Relaxed crystal structures

HfSiS (P4/nmm), relaxed in r2SCAN:
{"group": "P4/nmm", "origin": 2, "cell": {"a": 3.528, "c": 8.019}, "sites": [["Hf", "2c", 0.25, 0.25, 0.2679], ["Si", "2a", 0.75, 0.25, 0], ["S", "2c", 0.25, 0.25, 0.6211]]}

Hf4CoGa (P4/mcc), relaxed in r2SCAN:
{"group": "P4/mcc", "cell": {"a": 6.469, "c": 5.392}, "sites": [["Hf", "8m", 0.1504, 0.3221, 0], ["Co", "2a", 0, 0, 0.25], ["Ga", "2c", 0.5, 0.5, 0.25]]}

Hf4CoGa (P4/mcc), relaxed in PBEsol:
{"group": "P4/mcc", "cell": {"a": 6.431, "c": 5.312}, "sites": [["Hf", "8m", 0.1498, 0.3237, 0], ["Co", "2a", 0, 0, 0.25], ["Ga", "2c", 0.5, 0.5, 0.25]]}

HfGeSe (P4/nmm), relaxed in r2SCAN:
{"group": "P4/nmm", "origin": 2, "cell": {"a": 3.705, "c": 8.227}, "sites": [["Hf", "2c", 0.25, 0.25, 0.2604], ["Ge", "2a", 0.75, 0.25, 0], ["Se", "2c", 0.25, 0.25, 0.621]]}

HfMoSi (Pnma), relaxed in r2SCAN:
{"group": "Pnma", "cell": {"a": 6.928, "b": 3.486, "c": 8.174}, "sites": [["Hf", "4c", 0.044, 0.25, 0.1674], ["Mo", "4c", 0.1338, 0.25, 0.5625], ["Si", "4c", 0.2565, 0.25, 0.8631]]}

Hf4CoGa (F-43m), relaxed in r2SCAN:
{"group": "F-43m", "cell": {"a": 12.201}, "sites": [["Hf", "24f", 0.3135, 0, 0], ["Hf", "24g", 0.0555, 0.25, 0.25], ["Hf", "16e", 0.8994, 0.8994, 0.8994], ["Co", "16e", 0.1084, 0.1084, 0.1084], ["Ga", "16e", 0.6643, 0.6643, 0.6643]]}

Hf4CoGa (P4/nbm), relaxed in r2SCAN:
{"group": "P4/nbm", "origin": 1, "cell": {"a": 6.528, "c": 5.292}, "sites": [["Hf", "8m", 0.1602, 0.6602, 0.2434], ["Co", "2a", 0, 0, 0], ["Ga", "2b", 0, 0, 0.5]]}
